Relaxed point defects in MgSi3LiAlAs6 (P21)

Each is one defect in a periodic cell, named by the atoms that it adds and removes. Nearby atoms may have rearranged, and its site needn't be the most stable one. Unless it was free, the lattice is the bulk crystal's, which may come from another functional.

One Al vacancy (Al7As48Li8Mg8Si24, charge -3), relaxed in r2SCAN:
95
Lattice="-11.4742 0 0.0005 -5.7371 10.8268 0.0003 -0.0082 0 -17.1908" pbc="T T T"
As -8.368 4.047 -17.155
As -5.731 1.317 -16.968
As -11.531 1.331 -16.933
Si -10.004 0.042 -15.662
Mg -4.295 5.417 -15.738
Mg -12.907 8.099 -15.712
Mg -7.153 8.095 -15.672
Si -10.082 10.777 -15.667
Si -7.209 2.599 -15.644
Si -12.921 2.754 -15.644
Mg -10.081 5.261 -15.628
As -2.887 1.311 -14.397
As -8.763 1.499 -14.339
As -5.854 4.01 -14.233
As -11.328 9.472 -14.186
As -5.561 9.523 -14.233
As -11.576 3.858 -14.096
As -8.618 6.683 -14.044
As -14.389 6.757 -14.047
Li -7.256 0.066 -12.942
Si -12.943 5.32 -12.874
Li -1.364 0.052 -12.82
Al -4.296 2.638 -12.812
Si -10.058 8.067 -12.779
Si -4.328 8.155 -12.783
Si -7.204 5.31 -12.719
As -8.53 3.832 -11.532
As -11.525 6.675 -11.495
As -5.747 6.734 -11.492
As -11.381 1.433 -11.372
As -2.773 4.003 -11.385
As -14.433 9.52 -11.4
As -8.663 9.463 -11.428
As -5.757 1.266 -11.322
Li -10.007 5.236 -10.129
Si -10.104 0.035 -10.029
Si -1.413 2.555 -10.032
Si -7.183 2.709 -10.033
Li -4.314 5.363 -10.031
Al -12.934 8.095 -10.031
Al -7.164 8.093 -9.996
Si -10.025 10.784 -10.022
As -8.575 1.277 -8.68
As -2.889 1.271 -8.648
As -11.606 4.028 -8.631
As -5.816 4.037 -8.593
As -8.628 6.651 -8.565
As -11.375 9.443 -8.605
As -5.623 9.457 -8.577
As -14.347 6.685 -8.523
Al -10.026 2.682 -7.26
Al -4.305 2.669 -7.201
Si -12.91 5.355 -7.195
Si -7.178 5.36 -7.205
Si -10.05 8.03 -7.232
Si -4.321 8.041 -7.204
Li -12.913 10.752 -7.189
Li -7.18 10.754 -7.181
As -11.463 6.678 -5.857
As -2.795 4.042 -5.779
As -8.542 4.05 -5.792
As -5.738 6.67 -5.848
As -14.453 9.412 -5.791
As -8.724 9.403 -5.803
As -11.447 1.296 -5.745
As -5.733 1.279 -5.719
Si -12.885 2.672 -4.422
Si -7.175 2.673 -4.417
Al -12.92 8.048 -4.373
Al -7.191 8.05 -4.377
Si -15.759 10.797 -4.399
Si -10.024 10.779 -4.397
Li -4.308 5.35 -4.315
Li -10.043 5.358 -4.312
As -8.603 1.324 -3.109
As -2.84 1.3 -3.134
As -11.642 4.041 -2.98
As -5.919 4.043 -2.994
As -11.361 9.422 -2.963
As -5.627 9.434 -2.979
As -14.32 6.701 -2.826
As -8.592 6.715 -2.814
Mg -4.321 2.683 -1.479
Si -12.88 5.36 -1.495
Si -7.151 5.36 -1.5
Si -15.746 8.087 -1.525
Si -10.024 8.068 -1.489
Mg -10.063 2.701 -1.406
Mg -12.922 10.821 -1.419
Mg -7.183 10.819 -1.411
As -5.72 6.747 -0.255
As -11.427 6.688 -0.206
As -2.688 4.049 -0.021
As -8.818 9.439 0.002
As -14.571 9.457 -0.026

One Al vacancy (Al7As48Li8Mg8Si24, charge -2, atomic moments summing to 0.5 μB), relaxed in r2SCAN:
95
Lattice="-11.4742 0 0.0005 -5.7371 10.8268 0.0003 -0.0082 0 -17.1908" pbc="T T T"
As -8.37 4.055 -17.167
As -5.731 1.315 -16.989
As -11.529 1.341 -16.932
Si -7.195 2.612 -15.677
Si -12.932 2.759 -15.66
Mg -10.091 5.275 -15.657
Mg -4.3 5.424 -15.749
Mg -12.906 8.103 -15.715
Mg -7.154 8.114 -15.683
Si -10.085 10.781 -15.681
Si -10.02 0.059 -15.645
As -2.895 1.317 -14.409
As -8.702 1.488 -14.336
As -5.853 4.002 -14.242
As -11.318 9.471 -14.193
As -5.56 9.525 -14.212
As -11.584 3.871 -14.119
As -14.388 6.749 -14.055
As -8.626 6.69 -14.069
Li -7.253 0.022 -12.933
Si -12.938 5.324 -12.875
Li -1.379 0.069 -12.845
Al -4.294 2.636 -12.819
Si -7.211 5.312 -12.767
Si -10.049 8.074 -12.788
Si -4.332 8.129 -12.783
As -11.52 6.684 -11.501
As -5.763 6.707 -11.483
As -11.332 1.447 -11.362
As -8.525 3.878 -11.444
As -2.766 3.997 -11.389
As -14.438 9.488 -11.393
As -8.658 9.472 -11.423
As -5.756 1.247 -11.338
Li -10.053 5.278 -10.09
Si -10.075 0.006 -10.004
Si -1.424 2.568 -10.013
Si -7.153 2.654 -10.003
Li -4.308 5.352 -10.034
Al -12.928 8.081 -10.021
Al -7.171 8.085 -9.995
Si -10.031 10.774 -10.016
As -8.573 1.268 -8.653
As -2.884 1.256 -8.648
As -11.606 4.024 -8.619
As -5.816 4.037 -8.598
As -8.622 6.651 -8.553
As -11.376 9.434 -8.6
As -5.633 9.45 -8.576
As -14.353 6.678 -8.525
Al -10.032 2.678 -7.238
Al -4.303 2.665 -7.201
Si -12.922 5.355 -7.19
Si -7.179 5.354 -7.198
Si -10.054 8.025 -7.222
Si -4.319 8.038 -7.203
Li -12.902 10.74 -7.174
Li -7.177 10.749 -7.171
As -11.468 6.67 -5.857
As -5.736 6.668 -5.853
As -8.543 4.048 -5.788
As -2.803 4.042 -5.779
As -14.454 9.408 -5.793
As -8.722 9.396 -5.804
As -11.452 1.292 -5.737
As -5.731 1.28 -5.717
Si -12.89 2.673 -4.421
Si -7.169 2.677 -4.415
Al -12.923 8.046 -4.372
Al -7.188 8.047 -4.375
Si -15.758 10.793 -4.399
Si -10.024 10.773 -4.4
Li -10.045 5.357 -4.31
Li -4.303 5.363 -4.309
As -8.601 1.325 -3.118
As -2.842 1.296 -3.142
As -11.647 4.043 -2.984
As -5.915 4.052 -2.997
As -11.364 9.422 -2.969
As -5.63 9.438 -2.978
As -14.324 6.717 -2.815
As -8.594 6.716 -2.818
Mg -4.317 2.685 -1.494
Si -12.885 5.365 -1.502
Si -7.148 5.369 -1.506
Si -15.751 8.104 -1.513
Si -10.025 8.072 -1.498
Mg -1.445 0 -1.414
Mg -10.062 2.703 -1.419
Mg -12.928 10.819 -1.429
As -5.725 6.758 -0.254
As -11.437 6.7 -0.218
As -2.695 4.056 -0.028
As -8.821 9.446 -0.007
As -14.572 9.477 -0.007

One Si vacancy (Al8As48Li8Mg8Si23, charge -4), relaxed in r2SCAN:
95
Lattice="-11.4742 0 0.0005 -5.7371 10.8268 0.0003 -0.0082 0 -17.1908" pbc="T T T"
As -8.154 3.922 -17.181
As -2.707 4.06 -17.156
As -14.598 9.535 -17.18
As -11.516 1.313 -16.941
As -5.813 1.424 -16.727
Mg -9.871 5.234 -15.86
Si -10.058 10.804 -15.817
Si -1.469 2.673 -15.671
Mg -7.145 7.904 -15.735
Mg -12.889 8.168 -15.727
Mg -4.446 5.281 -15.65
Si -10.101 0.005 -15.548
As -8.625 1.465 -14.561
As -2.891 1.286 -14.383
As -6.029 3.858 -14.237
As -11.565 4.015 -14.235
As -5.647 9.365 -14.231
As -11.248 9.504 -14.228
As -14.39 6.736 -14.108
As -8.625 6.613 -14.023
Li -7.256 0.056 -13.028
Al -9.969 2.53 -12.899
Al -4.353 2.726 -12.914
Si -12.941 5.374 -12.854
Li -7.17 10.767 -12.894
Si -7.081 5.311 -12.786
Si -10.047 8.065 -12.833
Si -4.344 8.083 -12.784
As -11.512 6.703 -11.499
As -5.755 1.266 -11.377
As -8.51 4.002 -11.398
As -2.755 3.996 -11.427
As -5.766 6.744 -11.41
As -14.409 9.481 -11.444
As -8.694 9.451 -11.419
As -11.492 1.274 -11.341
Si -7.175 2.629 -10.027
Si -1.432 2.638 -10.016
Li -4.298 5.333 -10.037
Li -10.048 5.353 -10.04
Al -12.927 8.093 -10.025
Al -7.173 8.134 -9.974
Si -15.765 10.797 -10.026
Si -10.054 10.792 -10.038
As -8.595 1.266 -8.659
As -2.881 1.283 -8.681
As -11.578 4.04 -8.611
As -5.849 4.032 -8.614
As -11.376 9.448 -8.598
As -5.614 9.49 -8.561
As -14.352 6.685 -8.528
As -8.613 6.696 -8.527
Al -10.036 2.678 -7.21
Al -4.308 2.677 -7.205
Si -12.914 5.372 -7.182
Si -7.18 5.371 -7.186
Si -10.052 8.054 -7.197
Si -4.31 8.05 -7.195
Li -12.914 10.738 -7.171
Li -7.174 10.803 -7.173
As -8.534 4.043 -5.786
As -2.797 4.049 -5.779
As -11.465 6.686 -5.837
As -5.732 6.694 -5.842
As -14.451 9.41 -5.771
As -8.731 9.459 -5.811
As -11.453 1.305 -5.7
As -5.731 1.283 -5.732
Si -7.154 2.677 -4.395
Si -1.431 2.68 -4.374
Al -7.189 8.11 -4.378
Si -15.736 10.811 -4.364
Si -10.036 10.804 -4.371
Li -10.052 5.341 -4.294
Li -4.284 5.383 -4.297
Al -12.911 8.065 -4.322
As -8.572 1.323 -3.082
As -2.892 1.348 -3.089
As -5.901 4.067 -3.021
As -5.61 9.45 -2.962
As -11.652 4.033 -2.942
As -8.593 6.767 -2.894
As -11.387 9.472 -2.933
As -14.318 6.733 -2.782
Si -7.262 5.318 -1.545
Si -12.884 5.369 -1.455
Si -15.752 8.106 -1.456
Si -9.999 8.085 -1.523
Mg -7.207 10.821 -1.409
Mg -7.095 0.133 -1.27
Mg -4.462 2.623 -1.334
Mg -9.974 2.785 -1.343
As -5.704 6.641 -0.322
As -11.419 6.728 -0.21
As -8.735 9.34 0

One Si vacancy (Al8As48Li8Mg8Si23, charge -3, atomic moments summing to 0.5 μB), relaxed in r2SCAN:
95
Lattice="-11.4742 0 0.0005 -5.7371 10.8268 0.0003 -0.0082 0 -17.1908" pbc="T T T"
As -8.181 3.934 -17.184
As -2.709 4.039 -17.161
As -11.479 1.346 -16.953
As -5.912 1.414 -16.69
Mg -9.864 5.303 -15.884
Si -10.101 10.807 -15.801
Si -1.473 2.664 -15.672
Mg -4.481 5.245 -15.67
Mg -7.142 7.991 -15.739
Mg -12.897 8.13 -15.728
Si -15.811 10.793 -15.649
As -8.584 1.256 -14.382
As -2.909 1.283 -14.383
As -11.554 4.036 -14.274
As -6.067 3.838 -14.219
As -5.593 9.422 -14.214
As -11.243 9.456 -14.235
As -14.403 6.696 -14.12
As -8.593 6.645 -14.029
Al -9.98 2.624 -12.88
Al -4.355 2.727 -12.901
Si -12.929 5.368 -12.852
Li -12.855 10.763 -12.905
Li -7.178 10.777 -12.895
Si -7.076 5.328 -12.778
Si -10.032 8.057 -12.82
Si -4.318 8.074 -12.786
As -11.508 6.7 -11.497
As -11.478 1.279 -11.359
As -8.502 4.025 -11.384
As -2.746 3.996 -11.433
As -5.757 6.756 -11.413
As -14.403 9.467 -11.428
As -8.687 9.455 -11.417
As -5.729 1.281 -11.346
Si -7.172 2.635 -10.012
Si -1.421 2.644 -10.019
Li -4.291 5.337 -10.044
Li -10.052 5.36 -10.027
Al -12.913 8.087 -10.005
Al -7.173 8.138 -9.97
Si -15.763 10.796 -10.028
Si -10.036 10.789 -10.021
As -8.599 1.268 -8.663
As -2.86 1.284 -8.68
As -11.575 4.042 -8.611
As -5.842 4.039 -8.618
As -11.369 9.45 -8.59
As -5.619 9.495 -8.565
As -14.352 6.682 -8.527
As -8.61 6.699 -8.525
Al -10.042 2.678 -7.205
Al -4.301 2.679 -7.21
Si -12.917 5.367 -7.182
Si -7.182 5.368 -7.188
Si -10.051 8.053 -7.193
Si -4.31 8.056 -7.199
Li -12.914 10.744 -7.172
Li -7.172 10.798 -7.168
As -5.735 6.696 -5.852
As -8.538 4.046 -5.787
As -2.805 4.052 -5.782
As -11.467 6.683 -5.84
As -14.453 9.414 -5.776
As -8.73 9.459 -5.811
As -11.464 1.305 -5.699
As -5.729 1.289 -5.735
Si -7.152 2.686 -4.402
Si -1.449 2.678 -4.378
Al -7.192 8.107 -4.383
Si -15.744 10.81 -4.372
Si -10.033 10.808 -4.377
Li -10.055 5.345 -4.296
Li -4.297 5.377 -4.307
Al -12.92 8.061 -4.335
As -8.577 1.328 -3.101
As -2.907 1.353 -3.077
As -11.67 4.041 -2.96
As -5.91 4.075 -3.007
As -11.389 9.469 -2.952
As -5.617 9.451 -2.965
As -8.597 6.769 -2.889
As -14.332 6.725 -2.797
Si -7.272 5.329 -1.533
Si -12.899 5.365 -1.471
Si -10.013 8.092 -1.535
Si -4.294 8.089 -1.479
Mg -1.456 0.01 -1.414
Mg -9.968 2.818 -1.394
Mg -7.096 0.127 -1.318
Mg -4.51 2.616 -1.316
As -5.725 6.661 -0.307
As -11.438 6.733 -0.228
As -8.77 9.387 -0.014
As -14.557 9.502 -0.033

One interstitial As atom (Al8As49Li8Mg8Si24, charge +1), loosely relaxed in r2SCAN:
97
Lattice="-11.4742 0 0.0005 -5.7371 10.8268 0.0003 -0.0082 0 -17.1908" pbc="T T T"
As -8.378 4.115 -17.157
As -5.766 1.346 -17.121
As -11.463 1.339 -16.939
Si -9.924 0.024 -15.767
Si -7.084 2.72 -15.778
Mg -4.226 5.43 -15.751
Mg -7.124 8.113 -15.795
Si -10.161 10.811 -15.796
Si -1.444 2.711 -15.698
Mg -9.987 5.506 -15.726
Mg -12.84 8.097 -15.7
As -8.439 1.329 -14.486
As -3.014 1.34 -14.517
As -11.59 4.08 -14.252
As -5.789 4.035 -14.243
As -11.277 9.49 -14.192
As -5.363 9.514 -14.18
As -14.324 6.74 -14.022
As -8.557 6.815 -14.026
Li -7.918 9.977 -13.595
As -11.823 0.809 -13.078
Al -9.979 2.548 -13.04
Li -12.907 10.769 -12.873
Al -4.312 2.6 -12.821
Si -12.909 5.347 -12.759
Si -7.149 5.368 -12.799
Si -10.057 8.096 -12.712
Si -15.706 8.055 -12.645
As -8.509 3.946 -11.495
As -2.753 3.928 -11.409
As -11.472 6.668 -11.426
As -5.734 6.689 -11.426
As -5.761 1.245 -11.324
As -14.335 9.453 -11.334
As -8.678 9.462 -11.325
As -11.083 1.557 -10.883
Si -7.169 2.633 -9.999
Li -10.003 5.257 -10.03
Li -4.258 5.305 -10.009
Si -10.067 10.778 -9.964
Si -1.511 2.623 -9.863
Al -12.878 8.039 -9.914
Al -7.174 8.058 -9.94
Si -15.641 10.662 -9.813
As -2.929 1.244 -8.591
As -8.491 1.254 -8.558
As -11.59 4.044 -8.577
As -5.844 4.05 -8.619
As -14.349 6.652 -8.486
As -8.625 6.652 -8.514
As -11.377 9.435 -8.54
As -5.634 9.396 -8.514
Al -10.02 2.67 -7.187
Al -4.339 2.698 -7.172
Si -7.183 5.353 -7.178
Si -10.036 8.033 -7.182
Li -7.173 10.748 -7.165
Si -12.915 5.359 -7.14
Si -4.304 8.001 -7.146
Li -12.848 10.716 -7.076
As -2.807 4.045 -5.756
As -8.538 4.054 -5.768
As -5.725 6.635 -5.827
As -11.446 6.668 -5.836
As -14.45 9.399 -5.774
As -8.695 9.402 -5.789
As -11.461 1.281 -5.744
As -5.718 1.305 -5.68
Si -12.879 2.672 -4.428
Si -7.171 2.685 -4.395
Al -7.168 8.045 -4.372
Al -12.895 8.05 -4.375
Si -15.766 10.793 -4.406
Si -9.993 10.791 -4.397
Li -10.02 5.371 -4.294
Li -4.296 5.352 -4.284
As -8.626 1.334 -3.132
As -2.806 1.301 -3.137
As -11.628 4.048 -3
As -5.92 4.062 -2.977
As -11.335 9.435 -2.986
As -5.614 9.435 -2.971
As -14.301 6.713 -2.83
As -8.572 6.728 -2.815
Mg -10.031 2.744 -1.454
Mg -4.256 2.722 -1.538
Si -12.846 5.378 -1.527
Si -7.131 5.396 -1.505
Si -15.728 8.089 -1.549
Si -10.002 8.097 -1.533
Mg -12.951 10.805 -1.516
Mg -1.416 0.007 -1.43
As -11.43 6.75 -0.259
As -5.664 6.747 -0.248
As -2.625 4.065 -0.017
As -14.503 9.412 -0.033
As -8.819 9.476 -0.027

One interstitial As atom (Al8As49Li8Mg8Si24, charge +3), relaxed in r2SCAN:
97
Lattice="-11.4742 0 0.0005 -5.7371 10.8268 0.0003 -0.0082 0 -17.1908" pbc="T T T"
As -2.592 4.081 -17.163
As -5.754 1.397 -17.007
As -11.37 1.362 -16.877
Mg -12.975 8.04 -15.882
Si -4.216 0.087 -15.845
Si -7.16 2.796 -15.751
Mg -10.028 5.431 -15.776
Mg -4.279 5.44 -15.806
Mg -7.141 8.124 -15.771
Si -12.86 2.711 -15.672
Si -15.787 10.666 -15.682
As -2.837 1.347 -14.394
As -8.615 1.362 -14.411
As -11.159 9.438 -14.373
As -11.526 4.026 -14.202
As -5.878 4.118 -14.226
As -5.567 9.433 -14.188
As -8.641 6.78 -14.089
As -14.367 6.743 -14.044
As -6.298 0.798 -13.558
Al -4.248 2.735 -12.893
Li -12.904 8.446 -12.86
Li -7.161 10.79 -12.912
Si -12.899 5.368 -12.793
Si -7.222 5.43 -12.786
Al -10.052 2.643 -12.714
Si -9.985 8.101 -12.693
Si -4.355 8.098 -12.704
As -2.76 4.048 -11.4
As -8.534 4.051 -11.397
As -5.785 6.704 -11.425
As -11.532 6.775 -11.436
As -8.632 9.503 -11.394
As -14.465 9.551 -11.375
As -11.539 1.26 -11.32
As -5.66 1.378 -11.24
Si -1.449 2.662 -9.987
Li -4.325 5.34 -10.016
Li -10.075 5.383 -10.005
Si -10.026 10.696 -9.956
Si -15.841 10.813 -9.953
Si -7.283 2.691 -9.937
Al -13 8.144 -9.888
Al -7.188 8.09 -9.923
As -2.938 1.321 -8.705
As -8.648 1.282 -8.64
As -11.599 4.066 -8.621
As -5.863 4.052 -8.618
As -14.409 6.683 -8.514
As -8.652 6.696 -8.516
As -11.402 9.46 -8.538
As -5.672 9.469 -8.545
Al -10.071 2.722 -7.182
Al -4.337 2.703 -7.18
Si -12.944 5.382 -7.191
Si -7.21 5.386 -7.188
Si -10.063 8.049 -7.166
Si -4.337 8.06 -7.178
Li -12.922 10.805 -7.153
Li -7.224 10.813 -7.189
As -11.484 6.674 -5.857
As -5.739 6.676 -5.86
As -8.55 4.074 -5.781
As -2.817 4.068 -5.789
As -14.451 9.427 -5.81
As -8.718 9.441 -5.808
As -11.484 1.31 -5.743
As -5.725 1.305 -5.716
Si -12.905 2.699 -4.431
Si -7.166 2.699 -4.432
Al -12.921 8.069 -4.39
Al -7.187 8.075 -4.404
Si -15.765 10.807 -4.433
Si -10.011 10.813 -4.4
Li -10.048 5.381 -4.315
Li -4.306 5.385 -4.32
As -8.601 1.335 -3.165
As -2.835 1.337 -3.13
As -11.639 4.055 -3.001
As -5.912 4.069 -3.009
As -11.355 9.456 -2.993
As -5.621 9.451 -3.007
As -14.312 6.725 -2.834
As -8.583 6.74 -2.849
Si -7.126 5.409 -1.555
Si -15.758 8.098 -1.575
Si -9.992 8.131 -1.572
Mg -7.169 0.048 -1.502
Mg -1.342 0.088 -1.459
Mg -10.027 2.717 -1.514
Mg -4.26 2.779 -1.519
Si -12.846 5.396 -1.535
As -11.4 6.766 -0.279
As -5.703 6.763 -0.277
As -14.542 9.484 -0.086
As -8.75 9.503 -0.087
As -8.395 4.109 -0.033

One interstitial As atom (Al8As49Li8Mg8Si24, charge -1), relaxed in r2SCAN:
97
Lattice="-11.4742 0 0.0005 -5.7371 10.8268 0.0003 -0.0082 0 -17.1908" pbc="T T T"
As -2.631 4.148 -17.167
As -8.514 4.274 -17.107
As -11.47 1.35 -16.989
Si -4.484 0.3 -16.058
Mg -4.332 5.506 -15.755
Mg -12.854 8.106 -15.777
Si -12.892 2.713 -15.709
Si -7.238 2.817 -15.746
Si -15.839 10.771 -15.691
Mg -10.124 5.74 -15.62
Mg -7.566 8.238 -15.507
As -11.774 10.17 -14.683
As -2.865 1.233 -14.558
As -10.252 8.352 -14.579
As -8.645 1.372 -14.453
As -5.714 3.893 -14.222
As -11.558 4.056 -14.229
As -5.577 9.413 -14.206
As -14.291 6.741 -14.061
As -8.377 6.328 -13.806
Al -4.219 2.445 -12.882
Li -7.219 10.728 -12.915
Li -7.294 0.126 -12.775
Al -9.993 2.669 -12.841
Si -12.934 5.317 -12.775
Si -4.284 8.056 -12.78
Si -6.903 5.118 -12.614
Si -9.833 7.652 -12.472
As -11.45 1.229 -11.376
As -2.762 3.875 -11.443
As -5.577 6.63 -11.364
As -14.366 9.418 -11.421
As -5.659 1.145 -11.287
As -8.361 3.834 -11.324
As -11.515 6.486 -11.286
As -8.593 9.335 -11.346
Si -1.39 2.576 -10.007
Li -9.93 5.171 -9.964
Li -4.167 5.226 -9.96
Al -12.891 8.044 -9.966
Si -15.736 10.731 -10.031
Si -9.956 10.667 -9.963
Si -7.078 2.491 -9.909
Al -7.088 8.004 -9.939
As -2.807 1.215 -8.657
As -8.572 1.156 -8.633
As -11.556 3.966 -8.595
As -5.803 3.997 -8.6
As -11.35 9.396 -8.557
As -5.596 9.429 -8.585
As -8.594 6.638 -8.51
As -14.315 6.66 -8.493
Al -10.017 2.603 -7.224
Al -4.253 2.651 -7.219
Si -12.874 5.335 -7.181
Si -7.164 5.32 -7.182
Si -10.034 8.002 -7.172
Si -4.292 8.033 -7.2
Li -7.137 10.705 -7.165
Li -12.869 10.698 -7.126
As -5.724 6.676 -5.873
As -8.559 4.015 -5.815
As -2.776 4.034 -5.8
As -11.447 6.638 -5.817
As -14.447 9.396 -5.783
As -8.723 9.42 -5.799
As -11.442 1.252 -5.733
As -5.729 1.33 -5.735
Si -12.881 2.658 -4.455
Si -7.182 2.703 -4.41
Li -4.291 5.372 -4.377
Al -12.957 8.025 -4.371
Al -7.185 8.059 -4.397
Si -15.748 10.783 -4.385
Si -10.051 10.809 -4.422
Li -10.021 5.315 -4.296
As -2.88 1.363 -3.168
As -8.602 1.339 -3.114
As -6.01 4.23 -3.075
As -11.665 4.023 -3.003
As -5.649 9.443 -2.998
As -11.434 9.48 -3.025
As -8.622 6.771 -2.864
As -14.407 6.712 -2.818
Mg -4.233 3.021 -1.684
Si -12.889 5.396 -1.569
Si -10.054 8.174 -1.621
Mg -1.429 0.082 -1.502
Si -7.208 5.476 -1.488
Si -4.357 8.112 -1.496
Mg -7.194 0.034 -1.398
Mg -10.015 2.78 -1.435
As -11.464 6.781 -0.375
As -5.862 6.877 -0.166
As -8.898 9.613 -0.178
As -5.802 1.759 -0.087
As -14.579 9.447 -0.024

One interstitial As atom (Al8As49Li8Mg8Si24, charge -3), loosely relaxed in r2SCAN:
97
Lattice="-11.4742 0 0.0005 -5.7371 10.8268 0.0003 -0.0082 0 -17.1908" pbc="T T T"
As -8.441 4.028 -17.157
As -8.914 9.444 -17.174
As -11.491 1.131 -16.936
As -5.864 1.204 -16.891
Si -12.452 3.156 -16.063
Mg -13.082 7.618 -15.861
Mg -4.316 5.167 -15.761
Mg -10.016 5.49 -15.763
Mg -7.136 8.177 -15.742
Si -15.78 10.675 -15.688
Si -7.262 2.631 -15.646
Si -10.4 10.462 -15.62
As -3.112 2.69 -15.301
As -8.655 1.237 -14.345
As -11.613 9.04 -14.266
As -5.974 3.981 -14.175
As -5.508 9.386 -14.169
As -3.235 0.662 -14.087
As -11.411 4.124 -14.098
As -14.471 6.495 -13.971
As -8.605 6.793 -14.05
Al -4.279 2.562 -12.893
Li -12.873 10.689 -12.898
Al -10.028 2.607 -12.778
Si -7.282 5.351 -12.769
Si -10.157 8.005 -12.755
Li -7.105 10.604 -12.783
Si -12.921 5.268 -12.706
Si -4.314 7.992 -12.732
As -2.782 3.867 -11.375
As -11.539 6.648 -11.379
As -5.804 6.638 -11.428
As -14.41 9.408 -11.393
As -8.763 9.379 -11.376
As -11.505 1.216 -11.316
As -5.785 1.248 -11.322
As -8.557 3.972 -11.339
Si -7.178 2.609 -9.978
Si -1.431 2.576 -9.953
Li -10.065 5.315 -9.957
Li -4.292 5.285 -10.033
Al -7.223 8.028 -9.981
Si -15.781 10.73 -10.004
Si -10.077 10.763 -9.994
Al -12.907 8.089 -9.942
As -8.621 1.243 -8.663
As -2.87 1.205 -8.634
As -11.579 3.989 -8.566
As -5.827 3.997 -8.595
As -5.655 9.391 -8.594
As -14.354 6.649 -8.518
As -8.616 6.643 -8.471
As -11.372 9.443 -8.523
Al -10.028 2.643 -7.172
Al -4.287 2.655 -7.193
Si -12.922 5.342 -7.165
Si -7.158 5.317 -7.162
Si -10.031 8.045 -7.157
Si -4.315 8.017 -7.196
Li -7.162 10.691 -7.175
Li -12.889 10.804 -7.173
As -14.474 9.476 -5.868
As -8.495 3.997 -5.751
As -2.805 4.025 -5.76
As -5.687 6.615 -5.835
As -11.473 6.682 -5.841
As -8.676 9.395 -5.75
As -11.478 1.241 -5.739
As -5.702 1.276 -5.699
Al -12.898 8.176 -4.474
Si -12.869 2.653 -4.42
Li -9.977 5.384 -4.368
Al -7.121 8.016 -4.381
Si -15.767 10.783 -4.396
Si -9.976 10.818 -4.373
Si -7.105 2.655 -4.339
Li -4.319 5.274 -4.229
As -8.602 1.292 -3.103
As -2.839 1.352 -3.065
As -11.518 3.989 -3.096
As -14.31 6.846 -2.992
As -11.313 9.445 -3.001
As -5.631 9.43 -2.965
As -5.82 3.904 -2.808
As -8.514 6.676 -2.845
Si -12.744 5.532 -1.861
Si -9.943 8.096 -1.577
Si -7.111 5.316 -1.469
Si -4.289 8.069 -1.517
Mg -10.123 2.629 -1.374
Mg -12.932 10.745 -1.446
Mg -7.217 10.756 -1.403
Mg -4.163 2.648 -1.092
As -11.37 6.714 -0.425
As -2.495 4.453 -0.289
As -5.699 6.709 -0.197
As -14.497 9.342 0.002

One interstitial As atom (Al8As49Li8Mg8Si24, charge +2, atomic moments summing to 0.5 μB), loosely relaxed in r2SCAN:
97
Lattice="-11.4742 0 0.0005 -5.7371 10.8268 0.0003 -0.0082 0 -17.1908" pbc="T T T"
As -8.357 4.094 -17.144
As -11.467 1.348 -16.953
As -5.739 1.343 -16.996
Mg -7.145 7.985 -15.868
Si -9.96 0.023 -15.759
Si -12.881 2.747 -15.712
Si -7.126 2.706 -15.695
Mg -4.233 5.407 -15.74
Mg -9.99 5.475 -15.729
Mg -12.841 8.112 -15.716
Si -10.117 10.759 -15.735
As -2.984 1.41 -14.476
As -8.53 1.328 -14.398
As -5.428 9.424 -14.258
As -5.807 4.041 -14.21
As -11.586 4.084 -14.21
As -11.265 9.465 -14.159
As -14.343 6.766 -14.041
As -8.581 6.799 -14.013
Li -8.125 9.745 -13.763
As -0.498 0.744 -13.317
Al -9.973 2.657 -12.899
Li -12.89 10.781 -12.874
Al -4.331 2.642 -12.758
Si -12.935 5.384 -12.765
Si -7.148 5.393 -12.776
Si -10.068 8.067 -12.668
Si -15.731 8.062 -12.648
As -8.475 4.011 -11.419
As -2.764 3.981 -11.393
As -11.498 6.665 -11.404
As -5.733 6.701 -11.41
As -14.344 9.466 -11.364
As -5.763 1.247 -11.31
As -8.659 9.47 -11.346
As -11.245 1.405 -11.081
Si -7.151 2.648 -9.977
Li -10.005 5.31 -10
Li -4.272 5.327 -9.981
Si -10.046 10.782 -9.97
Si -1.498 2.655 -9.906
Al -12.888 8.066 -9.908
Al -7.166 8.079 -9.927
Si -15.669 10.674 -9.869
As -8.556 1.284 -8.617
As -2.886 1.255 -8.623
As -11.568 4.041 -8.593
As -5.825 4.043 -8.598
As -14.347 6.671 -8.489
As -8.608 6.67 -8.505
As -11.357 9.446 -8.545
As -5.621 9.417 -8.515
Al -10.028 2.678 -7.175
Al -4.303 2.691 -7.168
Si -12.908 5.364 -7.159
Si -7.17 5.358 -7.171
Si -10.024 8.04 -7.175
Li -7.158 10.765 -7.155
Si -4.292 8.015 -7.138
Li -12.882 10.746 -7.133
As -2.781 4.047 -5.76
As -8.526 4.052 -5.767
As -5.711 6.644 -5.823
As -11.431 6.663 -5.846
As -14.429 9.412 -5.775
As -8.682 9.409 -5.788
As -11.447 1.286 -5.722
As -5.708 1.287 -5.708
Si -12.871 2.674 -4.411
Si -7.15 2.671 -4.413
Al -7.156 8.048 -4.37
Al -12.877 8.051 -4.382
Si -15.743 10.794 -4.393
Si -9.988 10.79 -4.399
Li -4.28 5.349 -4.283
Li -10.01 5.369 -4.294
As -8.587 1.328 -3.125
As -2.824 1.314 -3.13
As -5.898 4.035 -2.986
As -11.616 4.05 -2.991
As -11.32 9.432 -2.978
As -5.597 9.434 -2.969
As -14.283 6.722 -2.835
As -8.553 6.719 -2.81
Mg -7.16 0.001 -1.486
Mg -1.41 0.016 -1.453
Mg -10.006 2.742 -1.466
Mg -4.27 2.71 -1.498
Si -12.834 5.388 -1.529
Si -7.111 5.365 -1.518
Si -15.706 8.097 -1.55
Si -9.988 8.086 -1.53
As -5.623 6.702 -0.278
As -11.419 6.751 -0.246
As -2.616 4.078 -0.013
As -14.497 9.446 -0.031
As -8.79 9.474 -0.019
